Relaxed point defects in ZrN4TiZn2 (Pc)

Each is one defect in a periodic cell, named by the atoms that it adds and removes. Nearby atoms may have rearranged, and its site needn't be the most stable one. Unless it was free, the lattice is the bulk crystal's, which may come from another functional.

One interstitial N atom (N65Ti16Zn32Zr16, charge +3), loosely relaxed in r2SCAN:
129
Lattice="-10.4989 -6.528 0.0046 10.4989 -6.528 -0.0046 -0.0246 -6.528 11.3288" pbc="T T T"
Zr -0.011 -10.588 0.013
Zr 0.01 -4.054 0.003
N -1.356 -12.243 0.949
N -1.324 -8.973 0.932
N -6.954 -5.77 0.883
N 3.535 -5.785 0.93
Zn 5.588 -5.753 0.926
N -1.398 -5.713 0.911
N -1.35 -2.446 0.924
Ti -4.923 -9.03 1.034
Ti 5.582 -8.961 0.952
N -6.854 -8.938 1.041
N 3.663 -8.912 1.014
Zn -5.036 -5.728 1.323
N -4.283 -7.435 1.813
N 6.199 -7.44 1.845
Zn -2.357 -10.622 1.885
N 0.964 -10.614 1.888
Zn 2.96 -10.588 1.91
N -9.461 -7.351 1.87
Ti -7.523 -7.35 1.89
Zn -2.358 -7.357 1.875
N 1.045 -7.336 1.879
Ti 3.003 -7.335 1.906
Zn 8.122 -7.339 1.889
Zn -2.366 -4.077 1.865
N 0.948 -4.091 1.885
Zn 2.959 -4.112 1.941
N -4.316 -4.02 1.937
N -4.299 -10.605 1.962
Zr -0.021 -12.219 2.805
Zr 0.015 -8.994 2.838
Zr -0.029 -5.698 2.816
Zr -0.007 -2.471 2.832
N -6.971 -7.266 3.722
N -1.345 -13.864 3.781
Ti -4.908 -10.618 3.796
N -1.321 -10.604 3.766
N 3.671 -10.639 3.84
Ti 5.594 -10.565 3.82
Zn -4.919 -7.332 3.758
N -1.357 -7.332 3.77
N 3.531 -7.253 3.761
Zn 5.58 -7.308 3.76
N -1.353 -4.074 3.76
N -6.84 -10.675 3.876
N -4.315 -5.612 4.631
N -4.265 -12.162 4.688
Zn -2.339 -12.239 4.725
N 1.066 -12.225 4.698
Ti 3.02 -12.226 4.712
N -9.537 -8.98 4.715
Zn -7.53 -8.956 4.734
N -4.31 -9.009 4.726
Zn -2.366 -8.972 4.685
N 0.974 -8.954 4.726
Zn 8.137 -8.951 4.698
Zn 2.986 -8.945 4.74
Zn -2.386 -5.705 4.706
N 1.029 -5.698 4.705
Ti 2.977 -5.714 4.737
N 6.186 -8.984 4.837
Zr 0.042 -13.878 5.611
Zr -0.045 -7.364 5.628
Zr 0.026 -10.576 5.659
Zr -0.013 -4.059 5.659
Zn -5.036 -11.877 6.442
Zn 5.568 -12.198 6.547
N -1.358 -15.492 6.596
N -6.954 -12.314 6.623
N 3.525 -12.278 6.567
N -1.321 -12.23 6.595
N -1.343 -8.964 6.584
Ti -4.941 -8.819 6.562
N -1.368 -5.701 6.601
Ti 5.587 -8.954 6.656
N -6.865 -8.882 6.667
N 3.697 -8.897 6.698
Zn -2.161 -13.883 7.505
N 1.051 -13.872 7.54
N -9.549 -10.624 7.549
Zn -2.36 -10.591 7.508
Zn 8.125 -10.61 7.527
N -4.308 -7.324 7.479
Zn -2.386 -7.327 7.538
N 1.021 -7.337 7.535
Ti 3 -13.838 7.559
Zn -7.554 -10.581 7.567
N 0.972 -10.589 7.557
Zn 2.983 -10.609 7.599
N 6.173 -10.505 7.584
N -4.325 -10.359 7.562
Ti 2.947 -7.338 7.573
N -4.338 -13.971 7.885
N -3.875 -12.826 8.26
Zr 0.045 -15.533 8.516
Zr 0.027 -12.202 8.47
Zr -0.025 -8.989 8.494
Zr -0.067 -5.683 8.471
N -1.36 -17.134 9.421
N -1.33 -13.891 9.439
Zn 5.569 -13.861 9.39
N 3.523 -13.803 9.413
N -1.366 -10.616 9.408
Ti -4.931 -10.539 9.354
N -1.382 -7.339 9.432
N -7.097 -13.815 9.46
N -4.149 -12.445 9.549
N -6.818 -10.665 9.491
N 3.649 -10.671 9.531
Ti 5.571 -10.678 9.472
Zn -5.237 -14.155 9.841
N 6.181 -12.209 10.332
Zn -2.366 -15.505 10.367
N 0.967 -15.512 10.397
Zn 2.982 -15.485 10.412
Ti 2.99 -12.255 10.409
N -9.5 -12.229 10.378
Ti -7.579 -12.209 10.393
Zn -2.296 -12.248 10.367
N 1.036 -12.231 10.382
Zn 8.104 -12.245 10.38
N -4.33 -9.074 10.407
Zn -2.383 -8.97 10.354
N 0.91 -8.967 10.384
N -4.3 -15.688 10.537
Zn 2.878 -9.038 10.459
Zr -0.007 -13.904 11.303
Zr -0.074 -7.362 11.305

One interstitial N atom (N65Ti16Zn32Zr16, charge -1), loosely relaxed in r2SCAN:
129
Lattice="-10.4989 -6.528 0.0046 10.4989 -6.528 -0.0046 -0.0246 -6.528 11.3288" pbc="T T T"
Zr 0.022 -10.583 0.018
Zr 0.005 -4.062 0.008
N -1.322 -8.973 0.94
N -6.963 -5.769 0.932
N 3.538 -5.784 0.945
Zn -4.907 -5.726 0.923
Zn 5.589 -5.717 0.927
N -1.35 -2.446 0.938
N -1.353 -12.234 0.956
Ti -4.902 -8.964 0.969
Ti 5.589 -8.964 0.962
N -6.836 -8.928 1.019
N 3.658 -8.91 1.031
N -1.351 -5.718 0.952
N -4.289 -7.416 1.827
N 6.197 -7.414 1.832
N -4.302 -10.552 1.939
Zn -2.364 -10.613 1.882
N 0.974 -10.613 1.901
Zn 3.001 -10.613 1.927
N -9.487 -7.351 1.88
Ti -7.518 -7.333 1.863
Zn -2.373 -7.347 1.89
N 1.038 -7.345 1.89
Ti 3.003 -7.339 1.909
Zn 8.115 -7.328 1.892
Zn -2.377 -4.094 1.877
N 0.955 -4.077 1.897
Zn 2.981 -4.098 1.899
N -4.316 -4.026 1.94
Zr -0.006 -12.22 2.823
Zr 0.014 -9.002 2.85
Zr -0.02 -5.688 2.814
Zr -0.018 -2.466 2.842
N -6.966 -7.213 3.651
N -1.361 -13.86 3.785
N -6.848 -10.692 3.832
Ti -4.905 -10.614 3.804
N -1.322 -10.611 3.774
Ti 5.586 -10.618 3.798
Zn -4.919 -7.362 3.762
N -1.344 -7.342 3.782
N 3.525 -7.272 3.761
Zn 5.587 -7.324 3.758
N -1.353 -4.088 3.77
N 3.654 -10.655 3.862
Zn -7.597 -8.953 4.468
N -4.301 -12.17 4.674
Zn -2.381 -12.236 4.729
N 1.044 -12.234 4.724
N -9.573 -8.978 4.717
Zn -2.371 -8.978 4.711
N 0.965 -8.965 4.735
Zn 8.125 -8.961 4.707
Zn -2.394 -5.727 4.72
N 1.032 -5.704 4.719
Ti 2.992 -5.716 4.737
N -4.314 -5.646 4.656
Ti 3.023 -12.239 4.752
N -4.297 -9.049 4.751
Zn 2.989 -8.963 4.759
N 6.185 -9.025 4.767
Zr -0.011 -13.885 5.649
Zr 0.015 -10.586 5.682
Zr -0.027 -7.366 5.656
Zr -0.014 -4.061 5.674
N -6.777 -8.416 6.135
N -1.337 -15.498 6.604
N -6.975 -12.347 6.59
Zn -4.905 -12.218 6.608
N -1.345 -12.244 6.615
N 3.521 -12.199 6.588
Zn 5.562 -12.227 6.585
N -1.339 -8.971 6.605
Ti 5.586 -8.952 6.629
N -1.367 -5.715 6.608
Ti -4.934 -8.897 6.665
N 3.651 -8.906 6.687
N -6.785 -9.139 7.388
N -4.301 -13.935 7.497
Zn -2.379 -10.619 7.54
Zn 8.122 -10.614 7.541
N -4.29 -7.359 7.523
Zn -2.382 -13.867 7.553
N 1.031 -13.865 7.553
Ti 3.006 -13.833 7.577
N -9.581 -10.629 7.566
N -4.299 -10.563 7.629
N 0.949 -10.603 7.574
Zn 2.975 -10.585 7.604
N 6.186 -10.532 7.603
N 1.016 -7.352 7.557
Ti 2.981 -7.357 7.575
Zn -2.382 -7.332 7.555
Zn -7.609 -10.84 7.743
Zr 0.012 -15.519 8.512
Zr -0.024 -12.216 8.487
Zr -0.014 -9.003 8.516
Zr -0.041 -5.7 8.489
N -1.347 -17.129 9.439
N -1.361 -13.868 9.446
N -6.977 -13.816 9.422
Zn -4.921 -13.847 9.422
Zn 5.568 -13.84 9.434
N -1.349 -10.608 9.44
N -1.381 -7.338 9.45
N 3.529 -13.73 9.488
Ti -4.941 -10.612 9.457
N 3.649 -10.637 9.529
Ti 5.577 -10.601 9.463
N -6.876 -10.706 9.64
N -4.311 -12.158 10.332
N 6.189 -12.141 10.341
N -4.321 -15.543 10.438
Zn -2.382 -15.49 10.374
N 0.953 -15.496 10.396
Zn 2.987 -15.46 10.401
Ti -7.532 -12.275 10.43
N -9.499 -12.24 10.393
Zn -2.396 -12.241 10.381
N 1.013 -12.229 10.39
Ti 2.981 -12.208 10.422
Zn 8.103 -12.224 10.386
N -4.336 -9.021 10.438
Zn -2.399 -8.971 10.369
N 0.936 -8.965 10.405
Zn 2.963 -8.96 10.421
Zr -0.029 -13.885 11.314
Zr -0.063 -7.36 11.312

One interstitial N atom (N65Ti16Zn32Zr16, charge -3), loosely relaxed in r2SCAN:
129
Lattice="-10.4989 -6.528 0.0046 10.4989 -6.528 -0.0046 -0.0246 -6.528 11.3288" pbc="T T T"
Zr -0.005 -10.588 0.013
Zr -0.02 -4.053 0.006
N -1.389 -12.241 0.935
N -1.34 -8.977 0.933
N -6.98 -5.754 0.882
N 3.523 -5.794 0.92
Zn -4.934 -5.721 0.923
N -1.369 -5.713 0.944
Zn 5.575 -5.73 0.915
N -1.381 -2.445 0.913
Ti -4.914 -8.974 0.955
Ti 5.564 -8.968 0.959
N -6.841 -8.942 0.992
N 3.637 -8.916 1.018
N -4.272 -7.419 1.779
N 6.188 -7.421 1.832
N -4.318 -10.564 1.928
Zn -2.376 -10.614 1.877
N 0.952 -10.601 1.878
N -9.498 -7.337 1.876
Ti -7.513 -7.341 1.85
Zn -2.364 -7.347 1.867
N 1.023 -7.346 1.879
Ti 2.986 -7.342 1.895
Zn 8.111 -7.343 1.877
Zn -2.405 -4.091 1.881
N 0.942 -4.098 1.871
Zn 2.965 -4.097 1.9
N -4.345 -4.026 1.927
Zn 2.988 -10.632 1.961
Zr -0.039 -12.218 2.826
Zr 0.013 -9.007 2.849
Zr -0.034 -5.683 2.809
Zr -0.032 -2.475 2.844
N -6.858 -7.259 3.564
Zn -4.873 -7.336 3.717
N 3.514 -7.279 3.748
N -1.396 -4.104 3.745
N -1.33 -13.868 3.778
N -6.839 -10.697 3.834
Ti -4.902 -10.637 3.794
N -1.378 -10.59 3.756
Ti 5.551 -10.628 3.802
N -1.365 -7.342 3.77
Zn 5.574 -7.342 3.758
N 3.665 -10.686 3.856
N 0.979 -12.039 4.627
N -9.583 -9.173 4.607
N -4.281 -12.184 4.665
Zn -7.447 -8.988 4.704
N -4.316 -9.046 4.733
Zn -2.383 -8.973 4.678
Zn 2.977 -9.017 4.731
N 0.945 -8.944 4.731
Zn 8.144 -8.913 4.729
N -4.3 -5.657 4.657
Zn -2.393 -5.709 4.703
N 1.016 -5.728 4.705
Ti 2.972 -5.724 4.72
Ti 2.936 -12.396 4.843
Zn -2.352 -12.299 4.752
N 6.191 -9.024 4.772
Zr -0.05 -7.358 5.641
Zr 0.261 -13.882 5.664
N 2.234 -13.948 5.657
Zr -0.04 -10.575 5.672
Zr -0.043 -4.057 5.66
N -1.314 -15.495 6.597
N -6.984 -12.313 6.572
Zn -4.922 -12.25 6.587
N -1.342 -12.235 6.613
Zn 5.626 -12.229 6.59
N -1.377 -8.952 6.604
Ti 5.576 -8.954 6.62
N -1.384 -5.721 6.616
N 3.643 -12.155 6.657
Ti -4.836 -8.985 6.655
N 3.638 -8.882 6.676
N -6.668 -9.036 6.806
Ti 2.976 -13.84 7.377
N -4.296 -13.941 7.49
Zn -2.363 -13.871 7.487
Zn 8.128 -10.605 7.541
N -4.293 -7.393 7.522
N 1.008 -7.341 7.547
N -9.562 -10.608 7.568
Zn -7.542 -10.627 7.591
N -4.285 -10.604 7.629
Zn -2.361 -10.615 7.556
N 0.927 -10.593 7.567
Zn 2.954 -10.565 7.602
N 6.199 -10.517 7.606
Zn -2.387 -7.329 7.563
Ti 2.968 -7.329 7.554
N 0.965 -13.843 7.783
Zr -0.024 -15.505 8.508
Zr -0.07 -12.222 8.491
Zr -0.018 -8.992 8.51
Zr -0.045 -5.676 8.476
N -1.378 -17.145 9.437
Zn -4.93 -13.857 9.409
N -6.991 -13.8 9.404
N 3.474 -13.776 9.423
Zn 5.502 -13.845 9.399
N -1.386 -10.583 9.447
N -1.385 -7.331 9.445
N -1.42 -13.864 9.464
N -6.882 -10.662 9.532
Ti -4.948 -10.613 9.459
N 3.631 -10.648 9.522
Ti 5.555 -10.615 9.451
N -4.341 -12.161 10.326
N 6.163 -12.161 10.324
N -4.343 -15.556 10.424
Zn -2.401 -15.491 10.367
N 0.923 -15.509 10.415
Zn 2.948 -15.455 10.389
Ti 2.963 -12.256 10.378
N -9.5 -12.237 10.379
Ti -7.539 -12.238 10.387
Zn -2.423 -12.247 10.39
N 0.993 -12.219 10.404
Zn 8.082 -12.238 10.376
N -4.361 -9.022 10.433
Zn -2.419 -8.959 10.366
N 0.924 -8.96 10.396
Zn 2.948 -8.961 10.403
Zr -0.037 -13.885 11.299
Zr -0.067 -7.356 11.319

One interstitial N atom (N65Ti16Zn32Zr16, charge +2, atomic moments summing to 0.8 μB), loosely relaxed in r2SCAN:
129
Lattice="-10.4989 -6.528 0.0046 10.4989 -6.528 -0.0046 -0.0246 -6.528 11.3288" pbc="T T T"
N -1.341 -12.251 0.93
Ti -4.903 -8.963 0.945
N -1.329 -8.981 0.921
N -6.956 -5.798 0.915
N 3.532 -5.787 0.893
Zn -4.904 -5.744 0.918
N -1.35 -5.724 0.936
Zn 5.587 -5.71 0.941
N -1.335 -2.454 0.915
Ti 5.595 -8.997 0.966
N -6.834 -8.929 1.01
N 3.667 -8.936 1.008
N -4.289 -7.427 1.824
N 6.202 -7.432 1.792
N -4.297 -10.56 1.898
Zn -2.357 -10.615 1.851
N 0.967 -10.624 1.882
Zn 2.985 -10.638 1.899
N -9.455 -7.355 1.866
Ti -7.499 -7.356 1.883
Zn -2.368 -7.356 1.884
N 1.051 -7.358 1.864
Ti 3.005 -7.352 1.878
Zn 8.127 -7.349 1.855
N -4.298 -4.053 1.922
Zn -2.359 -4.102 1.865
N 0.956 -4.093 1.879
Zn 2.97 -4.096 1.891
Zr -0.029 -12.235 2.792
Zr 0.012 -9.008 2.821
Zr -0.018 -5.708 2.795
Zr 0 -2.47 2.823
Ti -4.908 -10.654 3.733
Zn 5.587 -7.354 3.713
N -6.976 -7.286 3.736
Zn -4.93 -7.329 3.723
N 3.532 -7.284 3.725
N -1.363 -13.878 3.763
N -6.835 -10.679 3.822
N 3.664 -10.681 3.832
N -1.337 -10.613 3.751
Ti 5.593 -10.625 3.758
N -1.349 -7.351 3.78
N -1.335 -4.094 3.756
N -4.301 -12.184 4.622
Ti 2.966 -12.255 4.686
Zn -2.374 -12.246 4.689
N 1.028 -12.249 4.689
N -4.322 -9.054 4.73
N -9.55 -8.977 4.71
Zn -7.555 -8.984 4.683
Zn -2.36 -8.978 4.688
N 0.982 -8.991 4.703
Zn 3.001 -8.978 4.729
N 6.181 -9.042 4.74
Zn 8.125 -8.979 4.678
N -4.297 -5.656 4.66
Zn -2.368 -5.731 4.713
N 1.055 -5.707 4.694
Ti 3.01 -5.725 4.705
Zr -0.035 -13.904 5.621
Zr 0.042 -7.379 5.604
Zr 0.001 -10.597 5.651
Zr -0.001 -4.059 5.652
Zn 5.393 -11.852 6.405
Zn -4.92 -12.298 6.531
Ti -5.026 -9.193 6.487
N -1.343 -15.507 6.583
N -6.965 -12.317 6.564
N 3.47 -12.301 6.555
N -1.357 -12.248 6.593
N -6.908 -8.968 6.639
N -1.306 -8.986 6.579
Ti 5.597 -8.92 6.602
N -1.336 -5.707 6.599
N 3.667 -8.924 6.664
N -3.934 -7.682 7.324
N -4.296 -13.923 7.493
Zn -2.376 -13.871 7.532
N 1.047 -13.876 7.531
Ti 2.986 -13.89 7.544
N -9.534 -10.604 7.548
Zn -2.365 -10.618 7.512
N 0.959 -10.637 7.542
Zn 8.14 -10.62 7.534
N 1.064 -7.356 7.532
Zn -7.544 -10.66 7.59
N -4.325 -10.582 7.561
Zn 2.948 -10.592 7.58
N 6.196 -10.512 7.591
Zn -2.064 -7.318 7.56
Ti 3.019 -7.346 7.55
N 5.552 -13.673 7.661
Zr -0.011 -15.526 8.493
Zr -0.049 -12.23 8.468
Zr 0.056 -9.026 8.5
Zr 0.052 -5.676 8.482
N -1.337 -17.147 9.412
Zn -4.92 -13.855 9.414
N -1.367 -13.873 9.429
N -6.97 -13.811 9.407
N 3.449 -13.825 9.432
Ti -4.934 -10.634 9.449
N -1.359 -10.607 9.405
Ti 5.569 -10.607 9.45
N -1.348 -7.345 9.439
N -6.852 -10.676 9.512
N 3.646 -10.673 9.499
Zn 5.387 -13.825 9.87
N -4.316 -12.159 10.32
N 6.214 -12.142 10.334
Zn -2.382 -8.978 10.349
N -4.327 -15.554 10.411
Zn -2.384 -15.504 10.353
N 0.934 -15.501 10.377
Zn 2.926 -15.538 10.427
Ti -7.495 -12.261 10.396
N -9.451 -12.242 10.383
Zn -2.391 -12.244 10.371
N 1.006 -12.237 10.366
Ti 2.944 -12.229 10.391
Zn 8.135 -12.235 10.368
N -4.336 -9.029 10.41
N 0.96 -8.983 10.39
Zn 2.981 -8.967 10.406
Zr -0.01 -17.117 11.324
Zr -0.048 -13.899 11.303
Zr -0.027 -10.594 11.326
Zr -0.03 -7.374 11.299

One interstitial N atom (N65Ti16Zn32Zr16, charge -2, atomic moments summing to 0.8 μB), loosely relaxed in r2SCAN:
129
Lattice="-10.4989 -6.528 0.0046 10.4989 -6.528 -0.0046 -0.0246 -6.528 11.3288" pbc="T T T"
Zr -0.005 -10.573 0.013
Zr -0.012 -4.05 0.007
N -1.379 -12.236 0.936
N -1.346 -8.972 0.935
N -6.977 -5.763 0.891
N 3.525 -5.795 0.912
Zn -4.926 -5.721 0.923
N -1.365 -5.709 0.946
Zn 5.578 -5.732 0.914
N -1.371 -2.438 0.924
Ti -4.914 -8.973 0.955
Ti 5.572 -8.969 0.961
N -6.844 -8.94 0.993
N 3.643 -8.92 1.018
N -4.28 -7.42 1.791
N 6.19 -7.42 1.831
Ti -7.514 -7.346 1.849
N -4.318 -10.564 1.926
Zn -2.376 -10.609 1.875
N 0.953 -10.598 1.882
N -9.487 -7.339 1.877
Zn -2.367 -7.342 1.872
N 1.033 -7.34 1.878
Ti 2.993 -7.344 1.893
Zn 8.112 -7.332 1.877
Zn -2.395 -4.09 1.882
N 0.946 -4.092 1.879
Zn 2.968 -4.101 1.894
N -4.335 -4.028 1.932
Zn 2.986 -10.629 1.951
Zr -0.041 -12.207 2.824
Zr 0.011 -8.992 2.84
Zr -0.027 -5.688 2.809
Zr -0.034 -2.468 2.827
N -6.87 -7.287 3.595
Zn -4.87 -7.34 3.726
N 3.517 -7.285 3.748
N -1.329 -13.866 3.784
N -6.838 -10.7 3.829
Ti -4.9 -10.64 3.79
N -1.369 -10.589 3.756
Ti 5.557 -10.627 3.8
N -1.367 -7.336 3.774
Zn 5.576 -7.344 3.756
N -1.373 -4.091 3.755
N 3.659 -10.695 3.854
N 0.99 -12.049 4.64
N -9.555 -9.135 4.628
N -4.285 -12.184 4.663
Zn -7.448 -9.01 4.697
N -4.311 -9.048 4.738
Zn -2.378 -8.971 4.682
Zn 2.974 -9.016 4.732
N 0.943 -8.942 4.728
Zn 8.141 -8.918 4.73
N -4.304 -5.654 4.661
Zn -2.391 -5.703 4.708
N 1.023 -5.721 4.707
Ti 2.978 -5.731 4.72
Ti 2.953 -12.378 4.804
Zn -2.358 -12.287 4.751
N 6.19 -9.028 4.771
N 2.211 -13.967 5.639
Zr -0.047 -7.354 5.643
Zr 0.2 -13.88 5.654
Zr -0.037 -10.569 5.682
Zr -0.039 -4.067 5.674
N -1.309 -15.49 6.597
N -6.983 -12.319 6.572
Zn -4.921 -12.254 6.586
N -1.348 -12.232 6.614
N 3.595 -12.182 6.648
Zn 5.609 -12.231 6.588
Ti -4.849 -8.991 6.64
Ti 5.572 -8.957 6.62
N -1.377 -8.946 6.605
N -1.383 -5.711 6.618
N 3.635 -8.892 6.675
N -6.709 -9.045 6.756
Ti 2.99 -13.874 7.409
N -4.3 -13.944 7.491
Zn -2.37 -13.867 7.496
Zn 8.122 -10.603 7.543
N -4.312 -7.402 7.506
N 1.009 -7.337 7.547
N -9.563 -10.604 7.57
Zn -7.547 -10.644 7.592
N -4.293 -10.593 7.621
Zn -2.365 -10.609 7.558
N 0.926 -10.585 7.571
Zn 2.949 -10.57 7.603
N 6.188 -10.529 7.601
Zn -2.398 -7.322 7.561
Ti 2.97 -7.334 7.555
N 0.977 -13.837 7.756
Zr -0.026 -15.5 8.524
Zr -0.067 -12.212 8.488
Zr -0.022 -8.981 8.515
Zr -0.045 -5.678 8.483
N -1.377 -17.138 9.436
Zn -4.931 -13.857 9.411
Zn 5.511 -13.852 9.402
N -6.992 -13.801 9.406
N 3.475 -13.79 9.407
N -1.383 -10.581 9.45
N -1.391 -7.326 9.446
N -1.411 -13.86 9.461
N -6.877 -10.664 9.526
N 3.628 -10.656 9.521
Ti -4.942 -10.615 9.46
Ti 5.555 -10.617 9.452
N -4.338 -12.163 10.326
N 6.161 -12.165 10.319
N -4.343 -15.557 10.424
Zn -2.401 -15.487 10.369
N 0.931 -15.5 10.414
Zn 2.954 -15.466 10.394
Ti 2.964 -12.261 10.375
N -9.497 -12.229 10.385
Ti -7.534 -12.239 10.388
Zn -2.418 -12.244 10.39
N 0.997 -12.221 10.404
Zn 8.081 -12.234 10.377
N -4.356 -9.024 10.433
Zn -2.415 -8.957 10.372
N 0.927 -8.958 10.396
Zn 2.949 -8.964 10.401
Zr -0.04 -13.889 11.307
Zr -0.064 -7.354 11.311

One interstitial Zn atom (N64Ti16Zn33Zr16, charge +2), loosely relaxed in r2SCAN:
129
Lattice="-10.4989 -6.528 0.0046 10.4989 -6.528 -0.0046 -0.0246 -6.528 11.3288" pbc="T T T"
Zr 0.022 -10.599 0.007
N -1.337 -12.253 0.935
N -1.328 -8.985 0.922
N -6.963 -5.776 0.91
N 3.538 -5.795 0.925
Zn -4.899 -5.731 0.918
N -1.344 -5.731 0.929
Zn 5.597 -5.735 0.918
N -1.321 -2.458 0.931
Ti -4.912 -8.973 0.962
Ti 5.59 -8.972 0.957
N -6.849 -8.918 1.022
N 3.653 -8.922 1.015
N -4.299 -7.425 1.819
N 6.198 -7.428 1.827
Zn -2.38 -4.103 1.848
N -4.307 -10.564 1.928
Zn -2.37 -10.626 1.852
N 0.965 -10.625 1.884
Zn 2.988 -10.618 1.907
N -9.462 -7.367 1.879
Zn -2.38 -7.355 1.86
N 1.034 -7.363 1.868
Ti 2.999 -7.354 1.895
Ti -7.501 -7.328 1.865
Zn 8.118 -7.349 1.857
N 0.958 -4.094 1.891
Zn 2.978 -4.11 1.865
N -4.32 -4.035 1.93
Zr -0.009 -12.227 2.791
Zr -0.006 -9.013 2.828
Zr -0.015 -5.718 2.785
Zr 0.012 -2.484 2.818
Zn -4.902 -7.34 3.736
Zn 5.566 -7.344 3.743
N -6.961 -7.234 3.712
N -1.378 -4.099 3.743
N -1.371 -13.882 3.766
N -6.844 -10.725 3.807
N 3.621 -10.678 3.845
Ti -4.904 -10.644 3.781
N -1.339 -10.622 3.752
Ti 5.559 -10.629 3.777
N -1.365 -7.362 3.759
N 3.505 -7.285 3.751
Zn -7.443 -8.98 4.384
N 1.011 -12.264 4.713
N -4.309 -12.186 4.652
Zn -2.401 -12.21 4.667
Ti 2.976 -12.237 4.732
N -9.54 -9.009 4.74
Zn -2.385 -8.988 4.692
N 0.949 -8.986 4.715
Zn 2.97 -8.977 4.744
Zn 8.063 -8.958 4.66
Zn -2.437 -5.809 4.653
N 0.989 -5.708 4.709
Ti 2.953 -5.738 4.713
N -4.335 -5.648 4.652
N -4.33 -9.044 4.759
N 6.141 -9.042 4.753
Zr -0.167 -13.849 5.604
Zr -0.029 -7.396 5.63
Zr -0.242 -4.157 5.614
Zr 0.005 -10.595 5.661
Zn 1.787 -15.651 6.514
N -1.4 -15.516 6.581
N -6.97 -12.359 6.553
Zn -4.902 -12.27 6.571
N -1.367 -12.268 6.6
N 3.539 -12.261 6.576
Zn 5.595 -12.248 6.573
Ti -4.903 -8.98 6.624
N -1.348 -8.995 6.588
Ti 5.562 -8.979 6.619
N -1.402 -5.74 6.598
N -6.83 -8.904 6.732
N 3.629 -8.934 6.675
N -4.34 -13.958 7.493
N 1.095 -13.946 7.505
N -9.544 -10.608 7.518
Zn -2.378 -10.634 7.536
N 0.955 -10.637 7.549
N -4.324 -7.426 7.492
N 1.02 -7.359 7.532
Zn -2.432 -13.874 7.557
Ti 3.103 -13.773 7.621
N -4.323 -10.569 7.598
Zn 2.976 -10.602 7.603
N 6.149 -10.564 7.598
Zn 8.071 -10.64 7.557
Zn -2.394 -7.367 7.551
Ti 2.983 -7.372 7.556
Zn -7.392 -10.851 7.721
Zr 0.002 -12.234 8.47
Zr -0.003 -9.016 8.497
Zr -0.008 -5.71 8.462
Zr -0.137 -15.536 8.567
N -1.36 -17.15 9.421
Zn -4.935 -13.867 9.421
N -1.373 -13.885 9.425
Zn 5.617 -13.867 9.435
N -6.991 -13.802 9.409
N -1.328 -10.64 9.413
N -1.35 -7.344 9.425
N 3.553 -13.783 9.463
N 3.637 -10.663 9.531
Ti -4.896 -10.626 9.474
Ti 5.57 -10.623 9.463
N -6.838 -10.661 9.579
N -4.305 -12.18 10.325
N 6.194 -12.166 10.326
N -4.341 -15.558 10.432
Zn -2.414 -15.502 10.417
N 0.934 -15.511 10.361
Zn 2.954 -15.482 10.416
Ti -7.517 -12.257 10.406
Zn -2.388 -12.257 10.377
Zn 8.11 -12.256 10.38
N -9.481 -12.244 10.361
N 1.025 -12.248 10.363
Ti 2.989 -12.231 10.417
N -4.307 -9.037 10.435
Zn -2.373 -8.978 10.367
N 0.947 -8.987 10.377
Zn 2.967 -8.961 10.41
Zr -0.025 -13.9 11.304
Zr -0.009 -10.597 11.326
Zr -0.031 -7.385 11.296
